Relaxed structures from a DFT study of the etch step (*Ge)GeH3 + H(g) → *Ge• + GeH4(g) (H• breaking the last Ge-Ge back bond; once the site has reacted with 2 H2) on Ge(111), with one H on each top Ge atom

They can include metastable forms, forms that only their symmetry keeps from distorting, and reference structures, such as a clean host or a free molecule. Many lattices were held, and may come from another functional. Learned potentials proposed many of the starting structures, and made any amorphous part.

A slab (54 Ge and 18 H atoms), relaxed in r2SCAN+rVV10 with the first 27 atoms held:
72
Lattice="11.9997 0 0 -5.9999 10.3921 0 0 0 22.5" pbc="T T F"
H 0 0 6
H 4 0 6
H 8 0 6
H -2 3.464 6
H 2 3.464 6
H 6 3.464 6
H -4 6.928 6
H 0 6.928 6
H 4 6.928 6
Ge 0 0 7.541
Ge 4 0 7.541
Ge 8 0 7.541
Ge -2 3.464 7.541
Ge 2 3.464 7.541
Ge 6 3.464 7.541
Ge -4 6.928 7.541
Ge 0 6.928 7.541
Ge 4 6.928 7.541
Ge 0 2.309 8.358
Ge 4 2.309 8.358
Ge 8 2.309 8.358
Ge -2 5.773 8.358
Ge 2 5.773 8.358
Ge 6 5.773 8.358
Ge -4 9.237 8.358
Ge 0 9.237 8.358
Ge 4 9.237 8.358
Ge 0.002 2.316 10.801
Ge 4 2.316 10.801
Ge 8.001 2.317 10.801
Ge -1.999 5.781 10.799
Ge 2.001 5.781 10.799
Ge 6.001 5.782 10.8
Ge -4 9.245 10.801
Ge 0.001 9.245 10.8
Ge 4.002 9.246 10.8
Ge 2.001 1.162 11.627
Ge 6.003 1.162 11.623
Ge 10.002 1.162 11.624
Ge 0.003 4.627 11.621
Ge 4.003 4.626 11.62
Ge 8.003 4.627 11.622
Ge -1.998 8.091 11.62
Ge 2.004 8.09 11.621
Ge 6.002 8.09 11.624
Ge 2.01 1.162 14.073
Ge 6.011 1.162 14.068
Ge 10.012 1.164 14.069
Ge 0.013 4.63 14.065
Ge 4.012 4.628 14.061
Ge 8.011 4.629 14.066
Ge -1.991 8.09 14.063
Ge 2.013 8.092 14.062
Ge 6.007 8.091 14.066
Ge -1.986 3.474 14.848
Ge 2.015 3.475 14.849
Ge 6.012 3.473 14.848
Ge -3.991 6.938 14.849
Ge 0.014 6.94 14.846
Ge 4.011 6.934 14.849
Ge 0.011 0.005 14.857
Ge 4.013 0.006 14.85
Ge 8.014 0.007 14.85
H -1.985 3.472 16.399
H 2.02 3.475 16.4
H 6.011 3.472 16.399
H -3.988 6.936 16.399
H 0.017 6.939 16.397
H 4.012 6.93 16.393
H -5.988 10.39 16.407
H -1.983 10.391 16.401
H 2.016 10.391 16.401

A slab (54 Ge and 20 H atoms), relaxed in r2SCAN+rVV10 with the first 27 atoms held:
74
Lattice="11.9997 0 0 -5.9999 10.3921 0 0 0 22.5" pbc="T T F"
H 0 0 6
H 4 0 6
H 8 0 6
H -2 3.464 6
H 2 3.464 6
H 6 3.464 6
H -4 6.928 6
H 0 6.928 6
H 4 6.928 6
Ge 0 0 7.541
Ge 4 0 7.541
Ge 8 0 7.541
Ge -2 3.464 7.541
Ge 2 3.464 7.541
Ge 6 3.464 7.541
Ge -4 6.928 7.541
Ge 0 6.928 7.541
Ge 4 6.928 7.541
Ge 0 2.309 8.358
Ge 4 2.309 8.358
Ge 8 2.309 8.358
Ge -2 5.773 8.358
Ge 2 5.773 8.358
Ge 6 5.773 8.358
Ge -4 9.237 8.358
Ge 0 9.237 8.358
Ge 4 9.237 8.358
Ge -0.006 2.305 10.8
Ge 4.011 2.344 10.821
Ge 7.996 2.303 10.8
Ge -2.001 5.763 10.8
Ge 1.994 5.766 10.814
Ge 6.006 5.78 10.801
Ge 0.035 9.223 10.821
Ge 4.01 9.229 10.8
Ge -3.934 9.273 10.75
Ge 6.079 8.123 11.489
Ge 5.998 1.147 11.629
Ge 9.994 1.143 11.621
Ge 2.008 1.166 11.604
Ge -0.006 4.608 11.638
Ge 7.995 4.61 11.624
Ge -1.986 8.074 11.603
Ge 3.999 4.66 11.692
Ge 2.037 8.051 11.694
Ge 6.078 8.12 13.881
Ge 1.944 1.083 14.036
H 4.762 7.361 14.049
Ge -2.082 8.057 14.035
Ge 5.967 1.126 14.072
Ge 9.952 1.124 14.066
Ge -0.033 4.593 14.084
Ge 7.957 4.582 14.069
Ge 3.924 4.564 14.166
Ge 1.928 8.032 14.168
Ge 7.934 6.896 14.821
Ge 5.946 10.338 14.819
Ge -2.044 10.357 14.835
Ge 1.932 3.349 14.854
Ge 5.963 3.429 14.884
Ge 9.964 3.434 14.856
Ge -0.123 6.915 14.852
Ge 1.961 10.363 14.886
Ge 3.331 6.528 15.505
H 4.449 7.171 16.338
H 7.976 0.026 16.436
H 1.91 3.302 16.402
H 6.018 3.411 16.434
H 9.967 3.432 16.407
H -0.176 6.916 16.4
H 7.892 6.965 16.367
H -2.051 10.35 16.386
H 5.984 10.265 16.365
H 2.322 5.949 16.53

A slab (54 Ge and 20 H atoms), relaxed in r2SCAN+rVV10 with the first 27 atoms held:
74
Lattice="11.9997 0 0 -5.9999 10.3921 0 0 0 25" pbc="T T F"
H 0 0 6
H 4 0 6
H 8 0 6
H -2 3.464 6
H 2 3.464 6
H 6 3.464 6
H -4 6.928 6
H 0 6.928 6
H 4 6.928 6
Ge 0 0 7.541
Ge 4 0 7.541
Ge 8 0 7.541
Ge -2 3.464 7.541
Ge 2 3.464 7.541
Ge 6 3.464 7.541
Ge -4 6.928 7.541
Ge 0 6.928 7.541
Ge 4 6.928 7.541
Ge 0 2.309 8.358
Ge 4 2.309 8.358
Ge 8 2.309 8.358
Ge -2 5.773 8.358
Ge 2 5.773 8.358
Ge 6 5.773 8.358
Ge -4 9.237 8.358
Ge 0 9.237 8.358
Ge 4 9.237 8.358
Ge -3.925 9.278 10.748
Ge -0.004 2.309 10.796
Ge 7.994 2.302 10.796
Ge 4.01 2.354 10.817
Ge -2.004 5.764 10.795
Ge 1.994 5.769 10.811
Ge 6.002 5.785 10.797
Ge 0.043 9.221 10.817
Ge 4.011 9.231 10.797
Ge 6.085 8.129 11.482
Ge 5.993 1.147 11.616
Ge 9.995 1.147 11.611
Ge 2.01 1.171 11.6
Ge -0.008 4.611 11.63
Ge 7.991 4.611 11.612
Ge -1.979 8.074 11.598
Ge 3.998 4.668 11.694
Ge 2.043 8.052 11.693
Ge 6.082 8.119 13.875
Ge 1.944 1.085 14.032
H 4.758 7.355 14.04
Ge -2.081 8.056 14.029
Ge 5.962 1.122 14.059
Ge 9.951 1.118 14.054
Ge -0.04 4.589 14.075
Ge 7.953 4.577 14.056
Ge 3.923 4.566 14.166
Ge 1.926 8.03 14.164
Ge 1.928 3.351 14.844
Ge 9.957 3.426 14.843
Ge -0.123 6.911 14.844
Ge 7.938 6.89 14.812
Ge 5.946 10.337 14.813
Ge -2.046 10.355 14.831
Ge 5.96 3.424 14.872
Ge 1.958 10.362 14.872
Ge 3.332 6.533 15.505
H 4.452 7.177 16.334
H 7.974 0.029 16.422
H 1.904 3.305 16.393
H 6.02 3.405 16.421
H 9.958 3.425 16.393
H -0.177 6.912 16.392
H 7.896 6.957 16.358
H -2.05 10.349 16.381
H 5.98 10.268 16.36
H 2.324 5.955 16.53

A slab (54 Ge and 22 H atoms), relaxed in r2SCAN+rVV10 with the first 27 atoms held:
76
Lattice="11.9997 0 0 -5.9999 10.3921 0 0 0 25" pbc="T T F"
H 0 0 6
H 4 0 6
H 8 0 6
H -2 3.464 6
H 2 3.464 6
H 6 3.464 6
H -4 6.928 6
H 0 6.928 6
H 4 6.928 6
Ge 0 0 7.541
Ge 4 0 7.541
Ge 8 0 7.541
Ge -2 3.464 7.541
Ge 2 3.464 7.541
Ge 6 3.464 7.541
Ge -4 6.928 7.541
Ge 0 6.928 7.541
Ge 4 6.928 7.541
Ge 0 2.309 8.358
Ge 4 2.309 8.358
Ge 8 2.309 8.358
Ge -2 5.773 8.358
Ge 2 5.773 8.358
Ge 6 5.773 8.358
Ge -4 9.237 8.358
Ge 0 9.237 8.358
Ge 4 9.237 8.358
Ge 0.007 2.302 10.794
Ge 8.005 2.304 10.795
Ge 4.009 2.376 10.841
Ge -1.995 5.759 10.793
Ge 2.001 5.778 10.81
Ge 6.01 5.781 10.813
Ge -3.974 9.249 10.777
Ge 4.004 9.233 10.79
Ge -0.027 9.253 10.767
Ge 1.964 8.104 11.546
Ge 10.007 1.144 11.609
Ge 2.02 1.158 11.602
Ge 5.999 1.154 11.605
Ge 0.006 4.606 11.616
Ge 8.006 4.608 11.62
Ge -1.995 8.066 11.605
Ge 6.033 8.1 11.577
Ge 4.009 4.704 11.767
Ge 6.037 1.036 14.037
Ge 2.01 1.07 14.034
Ge -1.993 8.013 14.044
Ge 1.901 8.052 13.953
Ge 6.115 8.079 13.998
Ge 10.015 1.095 14.051
Ge 0.014 4.546 14.056
Ge 7.996 4.544 14.062
Ge 4.017 4.519 14.296
H 3.146 7.237 14.288
H 4.842 7.331 14.42
Ge 10.007 3.402 14.842
Ge -0.008 6.858 14.824
Ge 8.03 6.857 14.836
Ge -1.985 10.317 14.832
Ge 2.035 10.296 14.83
Ge 6.018 10.339 14.837
Ge 1.976 3.334 14.866
Ge 6.048 3.299 14.859
H 1.86 3.274 16.411
H 6.159 3.252 16.406
H 10.013 3.408 16.392
Ge 4.174 5.835 16.376
H -3.948 6.905 16.383
H 0.024 6.906 16.373
H -5.967 10.337 16.386
H -1.984 10.333 16.382
H 2.015 10.28 16.379
H 5.607 6.299 16.648
H 3.208 7.002 16.59
H 3.845 4.733 17.394

A slab (54 Ge and 22 H atoms), relaxed in r2SCAN+rVV10 with the first 27 atoms held:
76
Lattice="11.9997 0 0 -5.9999 10.3921 0 0 0 25" pbc="T T F"
H 0 0 6
H 4 0 6
H 8 0 6
H -2 3.464 6
H 2 3.464 6
H 6 3.464 6
H -4 6.928 6
H 0 6.928 6
H 4 6.928 6
Ge 0 0 7.541
Ge 4 0 7.541
Ge 8 0 7.541
Ge -2 3.464 7.541
Ge 2 3.464 7.541
Ge 6 3.464 7.541
Ge -4 6.928 7.541
Ge 0 6.928 7.541
Ge 4 6.928 7.541
Ge 0 2.309 8.358
Ge 4 2.309 8.358
Ge 8 2.309 8.358
Ge -2 5.773 8.358
Ge 2 5.773 8.358
Ge 6 5.773 8.358
Ge -4 9.237 8.358
Ge 0 9.237 8.358
Ge 4 9.237 8.358
Ge -0.012 2.313 10.794
Ge 4 2.271 10.766
Ge 7.998 2.314 10.795
Ge -2.003 5.781 10.793
Ge 2.004 5.765 10.81
Ge 5.997 5.775 10.79
Ge -3.983 9.248 10.778
Ge 0.059 9.208 10.841
Ge 4.006 9.235 10.814
Ge 4.002 4.566 11.542
Ge 6.001 1.148 11.607
Ge 1.989 1.16 11.606
Ge 9.992 1.156 11.621
Ge -0.008 4.622 11.611
Ge 7.995 4.626 11.609
Ge -1.989 8.094 11.601
Ge 6.026 8.096 11.584
Ge 2.075 8.039 11.768
Ge 3.923 4.537 13.947
Ge 1.947 1.187 14.046
Ge 5.919 1.239 14.039
Ge -2.059 8.125 14.032
Ge 6.065 8.176 14.007
Ge 9.932 1.174 14.065
Ge -0.057 4.654 14.05
Ge 7.957 4.654 14.051
H 3.838 6.024 14.271
Ge 1.927 8.132 14.295
H 4.786 7.449 14.448
Ge 3.948 0.039 14.831
Ge 11.959 0.053 14.842
Ge 1.937 3.482 14.824
Ge 5.936 3.535 14.829
Ge 9.95 3.488 14.836
Ge 7.977 6.96 14.837
Ge 7.879 0.107 14.863
Ge -0.12 6.956 14.862
H 0.015 0.047 16.389
H 3.963 0.026 16.381
H 7.895 0.221 16.41
H 1.996 3.488 16.372
H 5.911 3.523 16.377
H 9.963 3.489 16.386
H -0.23 6.88 16.406
H -4.014 6.972 16.386
Ge 3.162 7.621 16.37
H 3.765 6.229 16.565
H 4.223 8.686 16.653
H 2.031 7.815 17.391

A slab (54 Ge and 23 H atoms, net moment 1 μB), relaxed in r2SCAN+rVV10 with the first 27 atoms held:
77
Lattice="11.9997 0 0 -5.9999 10.3921 0 0 0 27.5" pbc="T T F"
H 0 0 6
H 4 0 6
H 8 0 6
H -2 3.464 6
H 2 3.464 6
H 6 3.464 6
H -4 6.928 6
H 0 6.928 6
H 4 6.928 6
Ge 0 0 7.541
Ge 4 0 7.541
Ge 8 0 7.541
Ge -2 3.464 7.541
Ge 2 3.464 7.541
Ge 6 3.464 7.541
Ge -4 6.928 7.541
Ge 0 6.928 7.541
Ge 4 6.928 7.541
Ge 0 2.309 8.358
Ge 4 2.309 8.358
Ge 8 2.309 8.358
Ge -2 5.773 8.358
Ge 2 5.773 8.358
Ge 6 5.773 8.358
Ge -4 9.237 8.358
Ge 0 9.237 8.358
Ge 4 9.237 8.358
Ge -0.002 2.308 10.795
Ge 4.001 2.308 10.799
Ge 8.003 2.308 10.795
Ge -2 5.773 10.794
Ge 2 5.771 10.796
Ge 6.001 5.771 10.796
Ge -4.002 9.237 10.792
Ge 0.002 9.237 10.792
Ge 4 9.23 10.803
Ge 10.002 1.148 11.615
Ge 2.001 1.156 11.614
Ge 6.003 1.156 11.613
Ge 0 4.617 11.613
Ge 4.001 4.627 11.633
Ge 8.003 4.617 11.614
Ge -1.999 8.084 11.605
Ge 1.995 8.078 11.62
Ge 6.006 8.078 11.621
Ge -1.998 8.092 14.044
Ge 10.004 1.137 14.059
Ge 2.001 1.162 14.055
Ge 6.008 1.157 14.054
Ge -0.005 4.614 14.055
Ge 4.007 4.632 14.07
Ge 8.013 4.613 14.057
Ge 1.917 8.088 14.058
Ge 6.091 8.093 14.06
H 3.119 7.264 14.576
H 4.88 7.29 14.587
Ge 4.004 0.009 14.839
Ge 10.005 3.445 14.844
Ge 2.006 3.483 14.845
Ge 6.004 3.479 14.847
Ge -0.042 6.921 14.848
Ge -3.952 6.919 14.85
Ge -5.992 10.391 14.858
Ge 2.002 10.387 14.857
H 0.016 0.018 16.408
H 7.993 0.017 16.407
H -1.991 3.453 16.395
H 1.982 3.462 16.395
H 6.029 3.456 16.397
H -3.93 6.925 16.399
H -0.048 6.924 16.398
H -1.993 10.39 16.39
H 4.039 5.81 16.897
H 3.12 8.087 17.289
H 5.571 7.697 17.42
Ge 4.199 7.094 17.702
H 4.07 6.788 19.187

A slab (54 Ge and 23 H atoms, net moment 1 μB), relaxed in r2SCAN+rVV10 with the first 27 atoms held:
77
Lattice="11.9997 0 0 -5.9999 10.3921 0 0 0 27.5" pbc="T T F"
H 0 0 6
H 4 0 6
H 8 0 6
H -2 3.464 6
H 2 3.464 6
H 6 3.464 6
H -4 6.928 6
H 0 6.928 6
H 4 6.928 6
Ge 0 0 7.541
Ge 4 0 7.541
Ge 8 0 7.541
Ge -2 3.464 7.541
Ge 2 3.464 7.541
Ge 6 3.464 7.541
Ge -4 6.928 7.541
Ge 0 6.928 7.541
Ge 4 6.928 7.541
Ge 0 2.309 8.358
Ge 4 2.309 8.358
Ge 8 2.309 8.358
Ge -2 5.773 8.358
Ge 2 5.773 8.358
Ge 6 5.773 8.358
Ge -4 9.237 8.358
Ge 0 9.237 8.358
Ge 4 9.237 8.358
Ge -0.001 2.309 10.795
Ge 4 2.313 10.798
Ge 8.004 2.309 10.795
Ge -1.999 5.772 10.793
Ge 2.001 5.772 10.796
Ge 6 5.771 10.797
Ge -4.002 9.238 10.792
Ge 0 9.239 10.789
Ge 4.001 9.23 10.803
Ge 10.002 1.148 11.615
Ge 2.001 1.157 11.612
Ge 6.001 1.159 11.609
Ge 0.001 4.618 11.614
Ge 4 4.63 11.639
Ge 8.002 4.618 11.614
Ge -1.998 8.084 11.602
Ge 1.994 8.08 11.614
Ge 6.007 8.077 11.623
Ge 6.003 1.164 14.048
Ge -1.99 8.092 14.04
Ge 10.003 1.137 14.059
Ge 2.001 1.16 14.053
Ge -0.004 4.613 14.057
Ge 4.002 4.645 14.078
Ge 8.012 4.612 14.056
Ge 1.919 8.093 14.051
Ge 6.098 8.09 14.062
H 3.129 7.28 14.561
H 4.894 7.275 14.589
Ge 4.005 0.009 14.835
Ge 7.995 0 14.85
Ge 10.004 3.446 14.843
Ge 2.006 3.479 14.847
Ge 5.999 3.483 14.848
Ge -3.94 6.918 14.847
Ge -0.034 6.921 14.847
Ge -5.992 10.39 14.859
H 0.019 0.013 16.409
H 4.011 0 16.385
H 7.982 0.022 16.399
H 1.978 3.448 16.397
H -1.993 3.451 16.394
H 6.03 3.451 16.398
H -3.91 6.922 16.395
H -0.038 6.928 16.397
H 3.773 5.897 16.915
H 3.484 8.363 17.106
H 5.733 7.349 17.411
Ge 4.239 7.153 17.644
H 3.972 7.008 19.136

A slab (53 Ge and 19 H atoms, net moment 1 μB), relaxed in r2SCAN+rVV10 with the first 27 atoms held:
72
Lattice="11.9997 0 0 -5.9999 10.3921 0 0 0 27.5" pbc="T T F"
H 0 0 6
H 4 0 6
H 8 0 6
H -2 3.464 6
H 2 3.464 6
H 6 3.464 6
H -4 6.928 6
H 0 6.928 6
H 4 6.928 6
Ge 0 0 7.541
Ge 4 0 7.541
Ge 8 0 7.541
Ge -2 3.464 7.541
Ge 2 3.464 7.541
Ge 6 3.464 7.541
Ge -4 6.928 7.541
Ge 0 6.928 7.541
Ge 4 6.928 7.541
Ge 0 2.309 8.358
Ge 4 2.309 8.358
Ge 8 2.309 8.358
Ge -2 5.773 8.358
Ge 2 5.773 8.358
Ge 6 5.773 8.358
Ge -4 9.237 8.358
Ge 0 9.237 8.358
Ge 4 9.237 8.358
Ge 0 2.31 10.794
Ge 4 2.312 10.796
Ge 8.001 2.309 10.794
Ge -1.998 5.768 10.792
Ge 2.006 5.773 10.795
Ge 5.998 5.77 10.796
Ge -4 9.237 10.791
Ge 0.006 9.235 10.791
Ge 4.003 9.233 10.801
Ge 2.002 1.157 11.61
Ge 6 1.156 11.608
Ge 10.002 1.151 11.612
Ge 0.005 4.619 11.611
Ge 4.001 4.628 11.642
Ge 8.001 4.619 11.612
Ge -1.996 8.081 11.6
Ge 2.002 8.078 11.62
Ge 6.006 8.076 11.619
Ge 2.006 1.164 14.049
Ge 6.003 1.161 14.046
Ge -1.996 8.086 14.038
Ge 10.004 1.139 14.053
Ge -0.002 4.609 14.052
Ge 8.009 4.613 14.054
Ge 4.005 4.652 14.08
Ge 1.914 8.09 14.057
Ge 6.094 8.097 14.056
H 3.118 7.287 14.602
H 4.888 7.304 14.608
Ge 4.005 0.004 14.831
Ge 7.998 0 14.844
Ge 10.003 3.447 14.838
Ge 2.012 3.481 14.843
Ge 5.999 3.48 14.842
Ge -3.951 6.919 14.844
Ge -0.042 6.915 14.842
Ge 0.012 0.004 14.851
H 0.018 0.014 16.4
H 7.994 0.013 16.394
H 1.983 3.446 16.392
H 6.03 3.442 16.392
H -1.992 3.45 16.389
H -3.938 6.925 16.393
H -0.05 6.922 16.391
H -1.991 10.385 16.381
